Relaxed structures: P-6m2 MoP(10-11) on Pm-3m TmTl(110)

7 cells of MoP(10-11) on 5 of TmTl(110), with [01-1-1] along [1-11]; the film is strained by +1.8% and −0.3% in the plane and −0.2% along its normal. The learned potential PET-MAD placed the film on the substrate, for up to three pairs of terminations. DFT then relaxed up to 6 Å on each side of the interface, with the rest of the substrate held and the rest of the film rigid, and the same atoms of each slab alone.

The interface (42 Mo, 42 P, 25 Tl and 25 Tm atoms), relaxed in r2SCAN+rVV10:
134
Lattice="3.7073 5.243 0 -11.122 10.4859 0 0 0 38.4" pbc="T T F"
Tl -1.862 2.63 7.154
Tl 1.846 2.63 7.154
Tl -5.569 7.873 7.154
Tl -1.862 7.873 7.154
Tl -5.569 13.116 7.154
Tm -0.008 0.01 7.253
Tm -3.715 5.253 7.253
Tm -0.008 5.253 7.253
Tm -7.423 10.496 7.253
Tm -3.715 10.496 7.253
Tm -0.004 2.627 9.98
Tl -5.563 5.252 9.96
Tl -1.856 5.252 9.96
Tl 1.852 5.252 9.96
Tm -7.418 7.87 9.98
Tm -3.711 7.87 9.98
Tm -0.004 7.87 9.98
Tl -9.27 10.495 9.96
Tl -5.563 10.495 9.96
Tm -7.418 13.113 9.98
Tm 0 0 12.658
Tl -1.854 2.622 12.658
Tl 1.854 2.622 12.658
Tm -3.707 5.243 12.658
Tm 0 5.243 12.658
Tl -5.561 7.864 12.658
Tl -1.854 7.864 12.658
Tm -7.415 10.486 12.658
Tm -3.707 10.486 12.658
Tl -5.561 13.107 12.658
Tl -5.585 5.266 15.202
Tm -0.08 2.652 15.348
Tl -1.849 5.292 15.264
Tm -7.414 7.943 15.343
Tm -0.149 7.892 15.265
Tl -5.545 10.501 15.289
Tm -7.396 13.175 15.291
Tl 1.783 5.304 15.36
Tm -3.773 7.891 15.39
Tl -9.32 10.537 15.383
Tl -2.262 2.411 17.744
Tl -9.225 13.004 17.773
Tm -3.595 5.41 17.943
Tl -5.46 13.328 17.898
Tl -5.47 8.179 18.041
Tm -7.273 10.723 18.038
Tm -3.454 10.756 17.965
Tl -1.829 8.002 18.075
Tm 3.495 5.328 18.329
Tm -0.085 4.843 18.365
Mo -7.215 13.317 20.314
Mo 0.776 2.077 20.403
Mo -5.129 5.009 20.403
Mo -1.9 5.829 20.428
Mo 1.354 6.561 20.416
Mo -7.678 8.784 20.361
Mo -4.585 9.522 20.44
P -1.244 3.475 20.522
P 1.923 4.214 20.459
P -3.949 7.159 20.521
P -9.697 10.181 20.496
P -0.701 7.936 20.632
P -6.566 10.944 20.578
P -3.43 11.65 20.554
Mo -2.999 3.722 22.388
Mo 0.162 4.472 22.385
Mo 3.339 5.214 22.356
Mo -5.695 7.412 22.383
Mo -2.523 8.188 22.396
Mo -8.337 11.184 22.367
Mo -5.16 11.921 22.388
P -7.71 8.805 22.743
P -7.179 13.324 22.713
P 0.764 2.109 22.761
P -5.065 5.071 22.777
P -1.88 5.86 22.791
P 1.306 6.6 22.781
P -4.545 9.553 22.793
Mo -0.967 2.294 24.493
Mo -3.629 6.032 24.496
Mo -0.436 6.79 24.499
Mo -9.448 9.027 24.476
Mo -6.281 9.774 24.489
Mo -3.1 10.529 24.495
Mo -8.913 13.526 24.477
P -3.001 3.683 24.827
P 0.177 4.432 24.818
P 3.354 5.176 24.803
P -5.66 7.419 24.826
P -2.478 8.172 24.83
P -8.305 11.165 24.81
P -5.132 11.912 24.825
Mo -1.563 4.615 26.566
Mo 1.615 5.364 26.566
Mo -7.389 7.611 26.566
Mo -4.211 8.36 26.566
Mo -1.033 9.109 26.566
Mo -10.037 11.356 26.566
Mo -6.859 12.105 26.566
P -0.953 2.257 26.926
P -3.601 6.002 26.926
P -0.423 6.751 26.926
P -9.427 8.998 26.926
P -6.249 9.747 26.926
P -3.071 10.496 26.926
P -8.897 13.492 26.926
Mo 0.486 3.215 28.649
Mo -5.339 6.211 28.649
Mo -2.162 6.96 28.649
Mo 1.016 7.709 28.649
Mo -7.988 9.956 28.649
Mo -4.81 10.705 28.649
Mo -7.458 14.45 28.649
P -1.557 4.624 29.012
P 1.621 5.373 29.012
P -7.383 7.62 29.012
P -4.205 8.369 29.012
P -1.027 9.118 29.012
P -10.031 11.365 29.012
P -6.853 12.114 29.012
Mo -0.655 1.125 30.633
Mo -3.303 4.87 30.633
Mo -0.125 5.619 30.633
Mo -5.951 8.615 30.633
Mo -2.773 9.364 30.633
Mo -8.599 12.36 30.633
Mo -5.422 13.109 30.633
P 0.509 3.242 31.139
P -5.317 6.238 31.139
P -2.139 6.987 31.139
P 1.039 7.736 31.139
P -7.965 9.983 31.139
P -4.787 10.732 31.139
P -7.435 14.477 31.139

The strained slab of P-6m2 MoP(10-11) alone (42 Mo and 42 P atoms), relaxed in r2SCAN+rVV10:
84
Lattice="3.7073 5.243 0 -11.122 10.4859 0 0 0 24" pbc="T T F"
Mo 0.724 2.074 6.661
P -1.293 3.441 6.672
P 1.884 4.19 6.672
Mo -5.102 5.07 6.661
Mo -1.925 5.819 6.661
Mo 1.253 6.568 6.66
P -3.941 7.186 6.672
P -0.764 7.935 6.672
Mo -7.751 8.815 6.661
Mo -4.573 9.564 6.661
P -9.767 10.182 6.672
P -6.589 10.931 6.672
P -3.412 11.68 6.672
Mo -7.221 13.309 6.661
Mo -3.064 3.723 8.595
Mo 0.113 4.472 8.595
Mo 3.291 5.221 8.595
Mo -5.713 7.468 8.595
Mo -2.535 8.217 8.595
Mo -8.361 11.213 8.595
Mo -5.183 11.962 8.595
P 0.736 2.107 8.958
P -5.09 5.103 8.958
P -1.913 5.852 8.958
P 1.265 6.601 8.958
P -7.738 8.848 8.958
P -4.561 9.597 8.958
P -7.209 13.342 8.958
Mo -1.01 2.324 10.684
Mo 2.168 3.073 10.684
Mo -3.658 6.069 10.684
Mo -0.48 6.818 10.684
Mo -9.484 9.065 10.684
Mo -6.306 9.814 10.684
Mo -3.128 10.563 10.684
P -3.04 3.712 11.017
P 0.137 4.461 11.017
P 3.315 5.21 11.017
P -5.689 7.457 11.017
P -2.511 8.206 11.017
P -8.337 11.202 11.017
P -5.159 11.951 11.017
Mo -1.601 4.66 12.762
Mo 1.576 5.409 12.762
Mo -7.427 7.656 12.762
Mo -4.25 8.405 12.762
Mo -1.072 9.154 12.762
Mo -10.075 11.401 12.762
Mo -6.898 12.15 12.762
P -0.991 2.303 13.122
P -3.639 6.048 13.122
P -0.462 6.797 13.122
P -9.465 9.044 13.122
P -6.288 9.793 13.122
P -3.11 10.542 13.122
P -8.936 13.538 13.122
Mo 0.448 3.26 14.845
Mo -5.378 6.256 14.845
Mo -2.201 7.005 14.845
Mo 0.977 7.754 14.845
Mo -8.026 10.001 14.845
Mo -4.849 10.75 14.845
Mo -7.497 14.495 14.845
P -1.595 4.67 15.208
P 1.582 5.419 15.208
P -7.421 7.666 15.208
P -4.244 8.415 15.208
P -1.066 9.164 15.208
P -10.069 11.411 15.208
P -6.892 12.159 15.208
Mo -0.694 1.17 16.829
Mo -3.342 4.915 16.829
Mo -0.164 5.664 16.829
Mo -5.99 8.66 16.829
Mo -2.812 9.409 16.829
Mo -8.638 12.405 16.829
Mo -5.46 13.154 16.829
P 0.47 3.287 17.335
P -5.355 6.283 17.335
P -2.178 7.032 17.335
P 1 7.781 17.335
P -8.004 10.028 17.335
P -4.826 10.777 17.335
P -7.474 14.522 17.335
